Relaxed structures: Pm-3m YbPd(110) on Pnma P2O5(100)

2 cells of YbPd(110) on 1 of P2O5(100), with [1-10] along [010]; the film is strained by +4.7% and +1.9% in the plane and −3.4% along its normal. The learned potential PET-MAD placed the film on the substrate, for up to three pairs of terminations. DFT then relaxed up to 6 Å on each side of the interface, with the rest of the substrate held and the rest of the film rigid, and the same atoms of each slab alone.

The interface (40 O, 16 P, 10 Pd and 10 Yb atoms), relaxed in r2SCAN+rVV10:
76
Lattice="4.8876 0 0 0 7.0947 0 0 0 44.8" pbc="T T F"
O 3.651 6.561 7.036
P 3.666 5.934 8.33
O 0.006 4.971 8.612
O 2.451 4.96 8.628
O 3.665 2.228 8.736
P 1.223 4.912 9.619
O 3.667 6.874 9.614
P 3.665 1.339 9.873
O 1.217 3.374 9.97
O 1.219 5.878 10.694
O 0.008 1.429 10.863
O 2.433 1.428 10.862
P 1.22 2.371 11.181
O 3.665 4.155 11.531
O 1.221 2.894 12.537
P 3.666 4.648 12.9
O 2.451 5.58 13.247
O 4.88 5.58 13.247
O 3.666 1.127 13.33
O 3.666 3.616 14.078
P 1.222 5.626 14.227
P 3.666 2.079 14.411
O 1.222 0.069 14.56
O 1.222 4.675 15.309
O 0.007 2.033 15.392
O 2.437 2.033 15.392
P 1.222 1.107 15.732
O 3.666 6.475 16.06
O 1.222 0.62 17.102
P 3.666 5.988 17.43
O 2.451 5.062 17.77
O 4.88 5.062 17.77
O 3.666 2.42 17.853
O 3.666 7.026 18.602
P 1.222 5.016 18.75
P 3.666 1.468 18.935
O 1.222 3.479 19.084
O 1.222 5.967 19.832
O 0.007 1.515 19.915
O 2.437 1.515 19.915
P 1.222 2.446 20.262
O 3.669 4.2 20.577
O 1.223 2.946 21.631
P 3.667 4.73 21.933
O 2.451 5.67 22.259
O 4.881 5.67 22.263
O 3.671 1.226 22.429
O 3.662 3.736 23.15
P 1.224 5.771 23.248
O 1.228 0.25 23.467
P 3.674 2.2 23.497
O 1.225 4.932 24.428
O 2.459 2.144 24.51
O 0.021 2.165 24.488
P 1.229 1.189 24.735
O 1.212 0.509 26.023
Yb 1.21 5.532 27.742
Yb 1.209 1.942 28.062
Pd 3.653 3.728 28.206
Pd 3.654 0.161 28.314
Pd 1.21 0.116 30.347
Pd 1.21 3.79 30.353
Yb 3.654 5.482 30.442
Yb 3.654 1.961 30.493
Pd 3.655 0.178 32.844
Yb 1.211 1.951 32.844
Pd 3.655 3.725 32.844
Yb 1.211 5.499 32.844
Yb 3.65 1.951 35.243
Yb 3.65 5.498 35.243
Pd 1.204 0.178 35.442
Pd 1.204 3.726 35.442
Pd 3.641 0.178 37.453
Pd 3.641 3.725 37.453
Yb 1.204 1.952 37.888
Yb 1.204 5.499 37.888

The strained slab of Pm-3m YbPd(110) alone (10 Pd and 10 Yb atoms), relaxed in r2SCAN+rVV10:
20
Lattice="4.8876 0 0 0 7.0947 0 0 0 24" pbc="T T F"
Yb 1.216 2.013 7.076
Yb 1.216 5.561 7.076
Pd 3.66 0.24 7.388
Pd 3.66 3.787 7.388
Pd 1.218 0.24 9.501
Pd 1.218 3.787 9.501
Yb 3.662 2.013 9.613
Yb 3.662 5.561 9.613
Pd 3.665 0.24 11.998
Yb 1.221 2.014 11.998
Pd 3.665 3.787 11.998
Yb 1.221 5.561 11.998
Yb 3.66 2.013 14.397
Yb 3.66 5.56 14.397
Pd 1.214 0.241 14.597
Pd 1.214 3.788 14.597
Pd 3.651 0.24 16.608
Pd 3.651 3.787 16.608
Yb 1.214 2.014 17.043
Yb 1.214 5.561 17.043
